Relaxed structures: Fm-3m Na2O(110) on P-43m Cu3NbS4(110)

2 cells of Na2O(110) on 1 of Cu3NbS4(110), with [001] along [001]; the film is strained by −0.2% and −0.2% in the plane and +0.2% along its normal. The learned potential PET-MAD placed the film on the substrate, for up to three pairs of terminations. DFT then relaxed up to 6 Å on each side of the interface, with the rest of the substrate held and the rest of the film rigid, and the same atoms of each slab alone.

The interface (15 Cu, 40 Na, 5 Nb, 20 O and 20 S atoms), relaxed in r2SCAN+rVV10:
100
Lattice="5.4478 0 0 0 7.7043 0 0 0 51.2" pbc="T T F"
S 4.175 4.192 6.577
Cu 2.966 5.982 7.016
Nb 2.737 3.847 8.399
S 1.358 2.036 8.467
Cu 0.012 3.936 8.502
S 1.399 5.806 8.574
S 4.035 3.815 10.319
S 4.059 0.001 10.437
Cu 2.665 1.929 10.37
Cu 2.767 5.737 10.426
Cu 0 0 12.319
Nb 2.724 0 12.319
S 1.389 1.887 12.319
S 1.389 5.817 12.319
S 4.059 0 14.206
Cu 2.724 1.926 14.245
Cu 2.724 5.778 14.245
S 4.059 3.852 14.284
S 1.389 1.965 16.171
Cu 0 3.852 16.171
Nb 2.724 3.852 16.171
S 1.389 5.74 16.171
S 4.059 0 18.136
Cu 2.724 1.926 18.097
S 4.059 3.852 18.058
Cu 2.724 5.778 18.097
Cu 0 0 20.023
Nb 2.724 0 20.023
S 1.389 1.887 20.023
S 1.389 5.817 20.023
Cu 2.748 5.757 21.932
S 4.065 7.703 21.909
Cu 2.711 1.935 21.962
S 3.998 3.839 21.964
Cu 0.026 3.79 23.702
S 1.33 5.744 23.728
S 1.416 1.958 23.839
Nb 2.734 3.846 23.943
Cu 1.543 6.963 25.461
S 4.27 3.692 25.618
Na 0.262 1.791 27.101
Na 2.861 1.779 27.081
O 1.583 7.467 27.194
Na 0.238 5.328 27.262
Na 2.887 5.356 27.31
O 1.57 3.566 27.535
O 4.303 1.615 29.105
Na 0.207 7.445 29.113
Na 2.955 7.458 29.123
O 4.302 5.525 29.152
Na 0.193 3.537 29.266
Na 2.961 3.522 29.257
Na 0.22 1.621 31.109
Na 2.94 1.623 31.115
Na 0.221 5.512 31.101
Na 2.938 5.509 31.098
O 1.58 7.425 31.073
O 1.58 3.559 31.165
O 4.304 1.641 33.057
Na 0.219 3.567 33.057
Na 2.943 3.567 33.057
O 4.304 5.493 33.057
Na 0.219 7.419 33.057
Na 2.943 7.419 33.057
Na 0.219 1.641 34.992
Na 2.943 1.641 34.992
O 1.581 3.567 34.992
Na 0.219 5.493 34.992
Na 2.943 5.493 34.992
O 1.581 7.419 34.992
O 4.304 1.641 36.927
Na 0.219 3.567 36.927
Na 2.943 3.567 36.927
O 4.304 5.493 36.927
Na 0.219 7.419 36.927
Na 2.943 7.419 36.927
Na 0.219 1.641 38.862
Na 2.943 1.641 38.862
O 1.581 3.567 38.862
Na 0.219 5.493 38.862
Na 2.943 5.493 38.862
O 1.581 7.419 38.862
O 4.306 1.64 40.768
Na 0.22 3.568 40.785
Na 2.948 3.566 40.785
O 4.306 5.492 40.768
Na 0.22 7.42 40.785
Na 2.948 7.418 40.785
Na 0.215 1.64 42.7
Na 2.937 1.641 42.7
Na 0.215 5.492 42.7
Na 2.937 5.493 42.7
O 1.579 3.566 42.783
O 1.579 7.418 42.783
O 4.302 1.642 44.525
O 4.302 5.494 44.525
Na 0.118 3.566 44.679
Na 3.044 3.569 44.678
Na 0.118 7.418 44.679
Na 3.044 7.421 44.678

The strained slab of Fm-3m Na2O(110) alone (40 Na and 20 O atoms), relaxed in r2SCAN+rVV10:
60
Lattice="5.4478 0 0 0 7.7043 0 0 0 30.72" pbc="T T F"
Na 0.321 1.652 6.627
Na 2.844 1.651 6.625
Na 0.321 5.504 6.627
Na 2.844 5.503 6.625
O 1.582 3.577 6.777
O 1.582 7.429 6.777
O 4.306 1.651 8.524
O 4.306 5.504 8.524
Na 0.213 3.577 8.594
Na 2.949 3.577 8.595
Na 0.213 7.429 8.594
Na 2.949 7.429 8.595
Na 0.221 1.651 10.514
Na 2.941 1.651 10.514
O 1.581 3.577 10.54
Na 0.221 5.503 10.514
Na 2.941 5.503 10.514
O 1.581 7.429 10.54
O 4.304 1.651 12.458
Na 0.219 3.577 12.458
Na 2.943 3.577 12.458
O 4.304 5.503 12.458
Na 0.219 7.429 12.458
Na 2.943 7.429 12.458
Na 0.219 1.651 14.393
Na 2.943 1.651 14.393
O 1.581 3.577 14.393
Na 0.219 5.503 14.393
Na 2.943 5.503 14.393
O 1.581 7.429 14.393
O 4.304 1.651 16.328
Na 0.219 3.577 16.328
Na 2.943 3.577 16.328
O 4.304 5.503 16.328
Na 0.219 7.429 16.328
Na 2.943 7.429 16.328
Na 0.219 1.651 18.263
Na 2.943 1.651 18.263
O 1.581 3.577 18.263
Na 0.219 5.503 18.263
Na 2.943 5.503 18.263
O 1.581 7.429 18.263
O 4.306 1.651 20.169
Na 0.22 3.578 20.187
Na 2.948 3.576 20.186
O 4.306 5.503 20.169
Na 0.22 7.431 20.187
Na 2.948 7.429 20.186
Na 0.215 1.651 22.101
Na 2.937 1.651 22.101
Na 0.215 5.503 22.101
Na 2.937 5.503 22.101
O 1.579 3.576 22.185
O 1.579 7.428 22.185
O 4.302 1.653 23.926
O 4.302 5.505 23.926
Na 0.118 3.576 24.08
Na 3.044 3.579 24.079
Na 0.118 7.428 24.08
Na 3.044 7.431 24.079
